Relaxed structures: 6H SiC(10-10) on P21/c Ba2Bi2O5(100)

2 cells of SiC(10-10) on 2 of Ba2Bi2O5(100), with [1-210] along [001]; the film is strained by +0.0% and −1.3% in the plane and +0.4% along its normal. The learned potential PET-MAD placed the film on the substrate, for up to three pairs of terminations. DFT then relaxed up to 6 Å on each side of the interface, with the rest of the substrate held and the rest of the film rigid, and the same atoms of each slab alone.

The interface (24 Ba, 24 Bi, 84 C, 60 O and 84 Si atoms), relaxed in r2SCAN+rVV10:
276
Lattice="6.07 0 0 0 15.0854 0 0 0 56" pbc="T T F"
O 1.804 7.068 7.558
O 1.804 14.611 7.558
Bi 3.827 6.725 7.962
Bi 3.827 14.268 7.962
Bi 0.98 4.936 8.112
Bi 0.98 12.479 8.112
O 2.829 5.273 9.226
O 2.829 12.815 9.226
O 3.885 0.668 9.38
O 0.858 3.203 9.393
O 3.885 8.211 9.38
O 0.858 10.746 9.393
O 5.747 5.824 9.476
O 5.747 13.366 9.476
Ba 1.096 0.698 9.75
Ba 1.096 8.241 9.75
Ba 4.251 3.17 9.885
Ba 4.251 10.713 9.885
Ba 1.201 4.37 11.736
Ba 4.249 6.971 11.701
Ba 1.201 11.913 11.736
Ba 4.249 14.513 11.701
O 5.733 1.786 12.116
O 1.421 6.91 12.106
O 5.733 9.328 12.116
O 1.421 14.453 12.106
O 2.713 2.034 12.154
O 4.399 4.449 12.16
O 2.713 9.577 12.154
O 4.399 11.992 12.16
Bi 1.514 0.923 13.468
Bi 4.549 2.849 13.468
Bi 1.514 8.466 13.468
Bi 4.549 10.391 13.468
O 3.368 0 14.385
O 0.333 3.771 14.385
O 3.368 7.543 14.385
O 0.333 11.314 14.385
Bi 2.187 4.694 15.302
Bi 5.221 6.62 15.302
Bi 2.187 12.237 15.302
Bi 5.221 14.163 15.302
O 5.338 0.665 16.624
O 2.303 3.107 16.624
O 4.019 5.541 16.643
O 0.984 5.773 16.643
O 5.338 8.207 16.624
O 2.303 10.649 16.624
O 4.019 13.084 16.643
O 0.984 13.316 16.643
Ba 2.496 0.582 17.029
Ba 5.531 3.19 17.029
Ba 2.496 8.124 17.029
Ba 5.531 10.732 17.029
Ba 2.555 4.353 18.955
Ba 5.59 6.961 18.955
Ba 2.555 11.896 18.955
Ba 5.59 14.504 18.955
O 1.033 1.77 19.341
O 4.068 2.001 19.341
O 1.033 9.313 19.341
O 4.068 9.544 19.341
O 5.784 4.436 19.36
O 2.748 6.878 19.36
O 5.784 11.979 19.36
O 2.748 14.421 19.36
Bi 2.865 0.923 20.682
Bi 5.9 2.849 20.682
Bi 2.865 8.466 20.682
Bi 5.9 10.391 20.682
O 4.719 0 21.599
O 1.684 3.771 21.599
O 4.719 7.543 21.599
O 1.684 11.314 21.599
Bi 3.538 4.694 22.516
Bi 0.503 6.62 22.516
Bi 3.538 12.237 22.516
Bi 0.503 14.163 22.516
O 0.63 0.67 23.818
O 3.66 3.14 23.842
O 5.38 5.519 23.834
O 2.343 5.79 23.849
O 5.399 13.001 23.775
O 2.305 13.316 23.811
O 0.587 8.147 23.944
O 3.635 10.67 23.909
Ba 3.767 0.634 24.003
Ba 0.796 10.735 24.182
Ba 0.814 3.182 24.265
Ba 3.845 8.076 24.354
O 4.313 14.459 26.003
Ba 0.877 14.406 26.08
Ba 3.909 4.339 26.201
Ba 0.807 6.882 26.311
Ba 3.855 11.903 26.306
O 1.194 11.797 26.492
O 2.466 1.76 26.59
O 1.183 4.363 26.589
O 5.495 2.093 26.682
O 4.234 6.871 26.688
O 5.219 9.587 27.031
O 2.272 9.055 27.078
Bi 3.994 0.615 27.617
Bi 0.976 2.867 27.988
Bi 0.877 10.419 28.09
Bi 3.944 8.296 28.287
O 4.068 4.017 28.772
Si 5.541 13.476 29.325
Si 2.6 13.742 29.25
O 2.63 12.055 29.406
C 1.012 4.366 29.933
C 4.054 4.112 30.029
C 1.029 14.343 30.081
Si 1.021 1.078 30.216
C 4.081 14.341 30.22
Si 4.07 1.065 30.344
C 2.562 9.457 30.801
C 5.556 9.495 30.812
Si 2.432 3.822 30.924
Si 5.674 3.827 30.934
Si 2.578 11.254 30.943
C 2.527 1.84 30.961
C 5.596 1.848 30.962
Si 5.562 11.324 30.964
Si 1.026 8.813 31.554
Si 4.057 8.75 31.642
C 4.062 6.889 31.765
C 1.053 11.92 31.824
C 4.046 11.911 31.88
Si 1.04 13.766 31.895
C 1.022 6.986 31.973
Si 4.059 13.749 31.954
Si 2.597 6.277 32.633
Si 5.522 6.276 32.639
C 2.536 4.374 32.705
C 5.582 4.375 32.711
Si 2.537 1.21 32.782
Si 5.587 1.206 32.782
C 2.539 14.426 32.784
C 5.593 14.418 32.773
C 1.027 9.336 33.538
C 4.063 9.345 33.545
C 4.062 1.848 33.625
C 1.026 1.86 33.634
Si 4.06 3.75 33.595
Si 1.025 3.763 33.613
Si 1.03 11.221 33.58
Si 4.062 11.205 33.609
Si 2.551 8.722 34.44
Si 5.575 8.723 34.441
C 2.545 6.843 34.491
C 5.582 6.844 34.493
C 2.543 11.874 34.497
C 5.585 11.875 34.492
Si 2.54 13.749 34.524
Si 5.587 13.75 34.52
Si 1.028 1.192 35.394
Si 4.063 1.192 35.394
C 1.027 4.34 35.388
C 4.062 4.34 35.388
Si 1.029 6.223 35.385
Si 4.064 6.223 35.385
C 1.028 14.395 35.39
C 4.063 14.395 35.39
C 2.544 1.818 36.293
C 5.579 1.818 36.293
Si 2.545 3.707 36.286
Si 5.58 3.707 36.286
C 2.548 9.361 36.257
C 5.583 9.361 36.257
Si 2.547 11.25 36.263
Si 5.582 11.25 36.263
C 1.029 6.852 37.159
C 4.064 6.852 37.159
Si 1.031 8.735 37.155
Si 4.066 8.735 37.155
C 1.029 11.883 37.161
C 4.064 11.883 37.161
Si 1.029 13.766 37.164
Si 4.064 13.766 37.164
Si 2.545 1.192 38.066
Si 5.58 1.192 38.066
C 2.545 4.34 38.06
C 5.58 4.34 38.06
Si 2.547 6.223 38.057
Si 5.582 6.223 38.057
C 2.545 14.395 38.062
C 5.58 14.395 38.062
C 1.031 9.361 38.928
C 4.066 9.361 38.928
Si 1.03 11.25 38.934
Si 4.065 11.25 38.934
C 1.027 1.818 38.964
C 4.062 1.818 38.964
Si 1.028 3.707 38.958
Si 4.062 3.707 38.958
C 2.546 6.852 39.831
C 5.582 6.852 39.831
Si 2.548 8.735 39.827
Si 5.583 8.735 39.827
C 2.547 11.883 39.833
C 5.582 11.883 39.833
Si 2.546 13.766 39.836
Si 5.581 13.766 39.836
Si 1.028 1.192 40.738
Si 4.063 1.192 40.738
C 1.027 4.34 40.732
C 4.062 4.34 40.732
Si 1.029 6.223 40.729
Si 4.064 6.223 40.729
C 1.028 14.395 40.734
C 4.063 14.395 40.734
C 2.544 1.818 41.636
C 5.579 1.818 41.636
Si 2.545 3.707 41.63
Si 5.58 3.707 41.63
C 2.548 9.361 41.6
C 5.583 9.361 41.6
Si 2.547 11.25 41.606
Si 5.582 11.25 41.606
C 1.029 6.852 42.503
C 4.064 6.852 42.503
Si 1.031 8.735 42.498
Si 4.066 8.735 42.498
C 1.029 11.883 42.505
C 4.064 11.883 42.505
Si 1.029 13.766 42.508
Si 4.064 13.766 42.508
C 2.547 4.323 43.434
C 5.582 4.323 43.434
Si 2.546 6.21 43.394
Si 5.581 6.21 43.394
C 2.546 14.412 43.391
C 5.58 14.412 43.391
Si 2.546 1.199 43.451
Si 5.581 1.199 43.451
Si 1.027 11.27 44.237
Si 4.062 11.27 44.237
Si 1.029 3.646 44.334
Si 4.064 3.646 44.334
C 1.029 9.386 44.289
C 4.064 9.386 44.289
C 1.028 1.751 44.386
C 4.063 1.751 44.386
C 2.544 11.886 45.046
C 5.579 11.886 45.046
Si 2.545 13.746 45.123
Si 5.58 13.746 45.123
C 2.546 6.917 45.192
C 5.581 6.917 45.192
Si 2.546 8.801 45.154
Si 5.581 8.801 45.154
Si 1.028 6.266 46.036
Si 4.063 6.266 46.036
C 1.028 4.399 46.102
C 4.063 4.399 46.102
C 1.028 14.111 46.217
C 4.062 14.111 46.217
Si 1.027 1.122 46.341
Si 4.062 1.122 46.341
Si 2.546 3.697 46.947
Si 5.58 3.697 46.947
Si 2.545 11.792 46.9
Si 5.58 11.792 46.9
C 2.544 1.9 46.954
C 5.579 1.9 46.954
C 1.028 12.855 47.141
C 4.063 12.855 47.141
C 2.542 9.686 47.154
C 5.577 9.686 47.154
Si 1.025 8.804 47.631
Si 4.06 8.804 47.631
C 1.027 6.986 47.879
C 4.062 6.986 47.879
Si 2.541 5.982 48.438
Si 5.576 5.982 48.438

The strained slab of 6H SiC(10-10) alone (84 C and 84 Si atoms), relaxed in r2SCAN+rVV10:
168
Lattice="6.07 0 0 0 15.0854 0 0 0 32" pbc="T T F"
Si 2.332 13.084 6.408
Si 5.367 13.084 6.408
C 0.815 14.068 7.062
C 3.85 14.068 7.062
Si 0.814 0.826 7.323
Si 3.848 0.826 7.323
C 2.331 1.71 7.842
C 5.366 1.71 7.842
C 0.813 4.82 7.784
C 3.848 4.82 7.784
Si 2.331 3.768 8.042
Si 5.366 3.768 8.042
C 2.332 8.979 7.989
C 5.367 8.979 7.989
Si 2.332 10.771 8.008
Si 5.367 10.771 8.008
Si 0.814 8.199 8.617
Si 3.849 8.199 8.617
C 0.814 6.099 8.755
C 3.849 6.099 8.755
C 0.814 11.486 8.841
C 3.849 11.486 8.841
Si 0.814 13.363 8.873
Si 3.849 13.363 8.873
C 2.332 14.015 9.744
C 5.367 14.015 9.744
Si 2.331 0.823 9.77
Si 5.366 0.824 9.77
Si 2.331 5.76 9.818
Si 5.366 5.76 9.818
C 2.331 3.9 9.906
C 5.366 3.9 9.906
C 0.815 8.841 10.561
C 3.85 8.842 10.561
Si 0.815 10.742 10.601
Si 3.85 10.743 10.602
C 0.814 1.399 10.667
C 3.849 1.399 10.667
Si 0.813 3.282 10.705
Si 3.848 3.282 10.705
Si 2.333 8.285 11.498
Si 5.368 8.285 11.498
C 2.332 11.422 11.511
C 5.367 11.422 11.511
Si 2.332 13.319 11.537
Si 5.367 13.319 11.537
C 2.333 6.418 11.56
C 5.368 6.419 11.56
Si 0.814 0.748 12.449
Si 3.849 0.748 12.449
C 0.813 3.896 12.443
C 3.848 3.896 12.443
Si 0.815 5.779 12.44
Si 3.85 5.779 12.44
C 0.814 13.951 12.444
C 3.849 13.951 12.444
C 2.33 1.374 13.347
C 5.365 1.374 13.347
Si 2.331 3.263 13.34
Si 5.366 3.263 13.34
C 2.334 8.917 13.311
C 5.369 8.917 13.311
Si 2.333 10.806 13.317
Si 5.369 10.806 13.317
C 0.815 6.408 14.214
C 3.85 6.408 14.214
Si 0.817 8.291 14.209
Si 3.852 8.291 14.209
C 0.815 11.439 14.215
C 3.85 11.439 14.215
Si 0.815 13.322 14.218
Si 3.85 13.322 14.218
Si 2.331 0.748 15.12
Si 5.366 0.748 15.12
C 2.331 3.896 15.114
C 5.366 3.896 15.114
Si 2.333 5.779 15.111
Si 5.368 5.779 15.111
C 2.331 13.951 15.116
C 5.366 13.951 15.116
C 0.813 1.374 16.019
C 3.848 1.374 16.019
Si 0.814 3.263 16.012
Si 3.849 3.263 16.012
C 0.817 8.917 15.983
C 3.852 8.917 15.983
Si 0.816 10.806 15.989
Si 3.851 10.806 15.989
C 2.333 6.408 16.886
C 5.367 6.408 16.886
Si 2.334 8.291 16.881
Si 5.369 8.291 16.881
C 2.333 11.439 16.887
C 5.368 11.439 16.887
Si 2.332 13.322 16.89
Si 5.367 13.322 16.89
Si 0.814 0.748 17.792
Si 3.849 0.748 17.792
C 0.813 3.896 17.786
C 3.848 3.896 17.786
Si 0.815 5.779 17.783
Si 3.85 5.779 17.783
C 0.814 13.951 17.788
C 3.849 13.951 17.788
C 2.33 1.374 18.69
C 5.365 1.374 18.69
Si 2.331 3.263 18.684
Si 5.366 3.263 18.684
C 2.334 8.917 18.654
C 5.369 8.917 18.654
Si 2.333 10.806 18.661
Si 5.369 10.806 18.661
C 0.815 6.408 19.557
C 3.85 6.408 19.557
Si 0.817 8.291 19.553
Si 3.852 8.291 19.553
C 0.815 11.439 19.559
C 3.85 11.439 19.559
Si 0.815 13.322 19.562
Si 3.85 13.322 19.562
Si 2.332 5.766 20.448
Si 5.367 5.766 20.448
C 2.332 13.968 20.445
C 5.367 13.968 20.445
Si 2.332 0.755 20.506
Si 5.367 0.755 20.506
C 2.333 3.879 20.489
C 5.367 3.879 20.489
C 0.815 8.942 21.344
C 3.85 8.942 21.344
Si 0.813 10.826 21.291
Si 3.848 10.826 21.291
C 0.814 1.307 21.441
C 3.849 1.307 21.441
Si 0.815 3.202 21.388
Si 3.85 3.202 21.388
C 2.33 11.442 22.1
C 5.365 11.442 22.1
C 2.332 6.473 22.246
C 5.367 6.473 22.246
Si 2.332 8.357 22.208
Si 5.367 8.357 22.208
Si 2.331 13.302 22.177
Si 5.366 13.302 22.177
Si 0.814 5.822 23.091
Si 3.849 5.822 23.091
C 0.814 3.955 23.156
C 3.849 3.955 23.156
C 0.814 13.667 23.271
C 3.849 13.667 23.271
Si 0.813 0.678 23.396
Si 3.848 0.678 23.396
C 2.33 1.456 24.008
C 5.365 1.456 24.008
Si 2.332 3.253 24.002
Si 5.367 3.253 24.002
Si 2.331 11.348 23.954
Si 5.366 11.348 23.954
C 2.328 9.242 24.208
C 5.363 9.242 24.208
C 0.814 12.411 24.195
C 3.849 12.411 24.195
Si 0.811 8.36 24.685
Si 3.846 8.36 24.685
C 0.813 6.542 24.934
C 3.848 6.542 24.934
Si 2.327 5.537 25.493
Si 5.362 5.537 25.493
